Relaxed structures from a DFT study of HfCp(NMe2)3 adsorbed on dried amorphous SiO2, with strained, exposed Si and 1.4 free OH per nm²

They can include metastable forms and reference structures, such as a clean host or a free molecule. Learned potentials proposed many of the starting structures, and made any amorphous part.

A slab (C11H31HfN3O58Si29), relaxed in r2SCAN+rVV10 with the first 34 atoms held:
133
Lattice="12.0481 0 0 -0.1842 12.0409 0 0 0 34" pbc="T T F"
H 6.495 8.504 5
H 1.397 2.37 5.221
H 5.891 4.253 5.189
H 11.44 11.547 5.236
O 0.269 11.591 5.618
O 0.771 2.226 5.933
O 8.161 3.645 6.092
H 10.633 4.226 6.212
Si 6.606 3.958 6.436
Si 6.571 8.685 6.449
Si 0.771 0.764 6.654
O 7.192 10.182 6.744
H 2.94 4.14 6.884
Si 9.444 3.98 7.027
O 5.941 2.668 7.147
O 7.549 7.546 7.092
O 5.076 8.57 7.086
O 2.237 0.405 7.21
O 6.488 5.182 7.481
O 9.145 0.083 7.704
O 11.695 0.874 7.784
O 9.067 5.368 7.81
O 3.884 10.753 7.875
O 9.703 2.679 7.951
Si 7.654 6.183 7.968
Si 7.948 10.878 8
Si 3.326 0.06 8.346
Si 10.2 1.178 8.301
Si 4.285 9.267 8.312
O 8.806 9.659 8.647
O 2.967 8.441 8.835
O 6.863 11.426 9.101
O 5.329 9.28 9.562
O 2.308 11.819 9.685
Si 2.913 4.257 8.367
O 2.982 5.856 8.514
Si 5.337 2.52 8.643
O 4.492 1.14 8.656
O 4.283 3.68 9.004
O 1.678 3.591 9.233
O 7.365 6.477 9.523
Si 2.879 7.025 9.592
O 6.581 2.712 9.664
O 10.313 1.031 9.901
Si 9.264 9.551 10.206
O 1.455 6.808 10.335
O 10.777 10.033 10.468
O 4.175 7.057 10.587
O 9.072 8.045 10.738
Si 7.139 11.585 10.674
Si 1.294 3.237 10.794
O 9.094 3.165 10.828
Si 7.566 2.59 10.939
Si 7.783 7.094 10.946
Si 5.059 8.392 10.926
O 11.751 2.963 10.998
O 8.251 10.489 11.044
O 7.871 1.002 11.067
Si 10.349 2.133 11.097
Si 2.079 0.262 11.18
O 2.114 1.901 11.265
O 6.495 7.934 11.527
O 0.371 11.859 11.495
O 1.698 4.559 11.694
O 5.865 11.455 11.652
Si 1.227 6.126 11.787
Si 11.456 10.597 11.837
O 8.179 5.961 12.003
O 4.203 9.246 11.985
O 6.878 3.162 12.267
O 11.748 6.165 12.344
O 2.887 11.597 12.267
O 0.399 9.412 12.357
O 10.177 1.371 12.517
O 2.015 7.177 12.775
O 10.288 11.001 12.881
Si 3.625 10.346 13.016
Si 6.143 11.848 13.232
Si 1.28 8.519 13.382
Si 9.452 0.198 13.471
O 7.75 11.475 13.516
Si 8.353 5.777 13.609
O 6.19 1.325 13.686
Si 7.26 2.788 13.847
H 6.749 7.303 13.786
Si 11.409 6.454 13.927
O 2.486 9.519 13.904
O 4.899 10.942 13.891
O 8.212 4.237 14.02
O 9.804 6.4 14.078
O 8.551 1.782 14.276
O 7.213 6.682 14.355
O 0.126 7.855 14.369
H 11.792 4.425 14.74
H 0.018 0.172 14.886
O 0.054 5.323 14.877
H 11.227 1.722 15
H 4.705 1.938 15.042
H 10.829 10.213 15.006
N 9.976 0.019 15.223
H 4.534 3.684 15.245
C 11.272 0.717 15.41
H 9.128 10.05 15.439
N 6.509 2.974 15.516
H 9.987 3.313 15.519
C 5.039 2.788 15.62
C 10.026 10.645 15.602
H 6.197 5.034 15.95
H 6.721 10.365 15.854
Hf 8.139 1.212 16.191
H 5.166 0.291 16.28
C 6.776 4.189 16.325
H 7.821 4.461 16.305
H 11.522 0.769 16.472
C 10.077 3.439 16.597
H 4.756 2.668 16.668
H 10.315 10.6 16.653
C 6.773 11.089 16.653
H 9.836 4.487 16.815
C 6.037 0.091 16.882
H 11.119 3.28 16.905
N 9.172 2.538 17.319
H 6.479 3.99 17.359
C 7.765 11.16 17.661
H 8.593 10.483 17.784
C 6.464 0.812 18.029
C 7.63 0.186 18.519
H 5.973 1.673 18.457
C 9.148 2.961 18.707
H 8.954 4.04 18.766
H 10.113 2.781 19.198
H 8.371 2.458 19.274
H 8.202 0.47 19.386

A slab (C11H31HfN3O58Si29), relaxed in r2SCAN+rVV10 with the first 34 atoms held:
133
Lattice="12.0481 0 0 -0.1842 12.0409 0 0 0 34" pbc="T T F"
H 6.495 8.504 5
H 1.397 2.37 5.221
H 5.891 4.253 5.189
H 11.44 11.547 5.236
O 0.269 11.591 5.618
O 0.771 2.226 5.933
O 8.161 3.645 6.092
H 10.633 4.226 6.212
Si 6.606 3.958 6.436
Si 6.571 8.685 6.449
Si 0.771 0.764 6.654
O 7.192 10.182 6.744
H 2.94 4.14 6.884
Si 9.444 3.98 7.027
O 5.941 2.668 7.147
O 7.549 7.546 7.092
O 5.076 8.57 7.086
O 2.237 0.405 7.21
O 6.488 5.182 7.481
O 9.145 0.083 7.704
O 11.695 0.874 7.784
O 9.067 5.368 7.81
O 3.884 10.753 7.875
O 9.703 2.679 7.951
Si 7.654 6.183 7.968
Si 7.948 10.878 8
Si 3.326 0.06 8.346
Si 10.2 1.178 8.301
Si 4.285 9.267 8.312
O 8.806 9.659 8.647
O 2.967 8.441 8.835
O 6.863 11.426 9.101
O 5.329 9.28 9.562
O 2.308 11.819 9.685
Si 3.045 4.303 8.379
O 4.466 1.147 8.641
Si 5.366 2.468 8.626
O 3.046 5.889 8.613
O 4.431 3.715 9.018
O 1.835 3.619 9.221
O 6.698 2.356 9.548
O 7.361 6.397 9.545
Si 2.815 7.07 9.671
O 10.391 1.056 9.873
Si 9.121 9.473 10.262
O 1.373 6.887 10.394
O 9.13 3.205 10.588
O 10.559 10.085 10.64
O 11.795 3.215 10.679
O 4.054 7.152 10.727
Si 7.057 11.556 10.7
Si 7.711 2.467 10.77
Si 1.363 3.373 10.764
O 8.991 7.948 10.78
Si 10.491 2.317 10.881
Si 7.697 6.984 11.018
Si 5.039 8.433 10.955
O 7.969 10.297 11.078
Si 2.003 0.314 11.15
O 8.166 0.867 11.163
O 2.015 1.955 11.254
O 6.433 7.871 11.53
O 0.308 11.857 11.462
O 5.76 11.879 11.604
O 1.748 4.685 11.687
Si 1.059 6.211 11.858
O 6.931 3.044 12.018
O 4.322 9.451 11.956
Si 11.283 10.733 11.957
O 7.945 5.835 12.129
O 2.856 11.728 12.225
O 10.365 1.622 12.31
O 11.589 5.882 12.325
O 0.102 9.549 12.635
Si 9.149 0.567 12.91
O 1.59 7.353 12.898
O 10.061 11.343 12.891
Si 3.622 10.501 12.96
Si 6.203 0.033 13.261
H 10.928 2.827 13.313
O 7.599 11.675 13.388
Si 7.218 2.679 13.584
O 11.556 3.506 13.61
H 3.518 5.425 13.642
Si 1.168 8.78 13.626
Si 11.245 5.079 13.74
Si 8.114 5.524 13.735
H 4.215 7.04 13.704
O 8.613 1.888 13.823
O 2.542 9.657 13.808
O 6.042 1.56 13.861
O 4.835 11.143 13.87
H 2.019 2.832 14.025
O 9.674 5.342 14.055
O 7.296 4.163 14.226
C 4.041 6.128 14.297
H 10.66 8.074 14.277
H 5.019 5.675 14.536
H 6.672 7.04 14.543
O 7.592 6.775 14.615
O 0.18 5.59 14.898
C 2.166 2.946 15.088
N 0.432 8.705 15.136
C 11.05 8.457 15.221
H 4.312 3.502 15.263
N 3.282 6.422 15.492
H 10.502 9.38 15.455
C 3.365 3.301 15.739
H 4.184 8.311 15.761
H 0.132 2.526 15.891
H 10.824 7.716 15.992
C 1.163 2.779 16.082
Hf 1.726 5.227 16.093
H 2.037 9.514 16.215
C 3.996 7.377 16.314
C 0.999 9.225 16.366
H 4.976 6.989 16.64
H 0.443 10.111 16.702
C 3.108 3.37 17.129
H 3.422 7.638 17.204
H 0.964 8.471 17.16
C 1.751 3.029 17.341
H 11.11 6.002 17.35
H 3.828 3.628 17.893
N 1.101 6.008 17.856
C 11.752 6.13 18.223
H 1.248 2.997 18.296
H 3.007 5.919 18.745
H 11.536 7.117 18.659
H 11.465 5.374 18.97
C 1.96 6.074 19.018
H 1.893 7.057 19.506
H 1.692 5.315 19.77
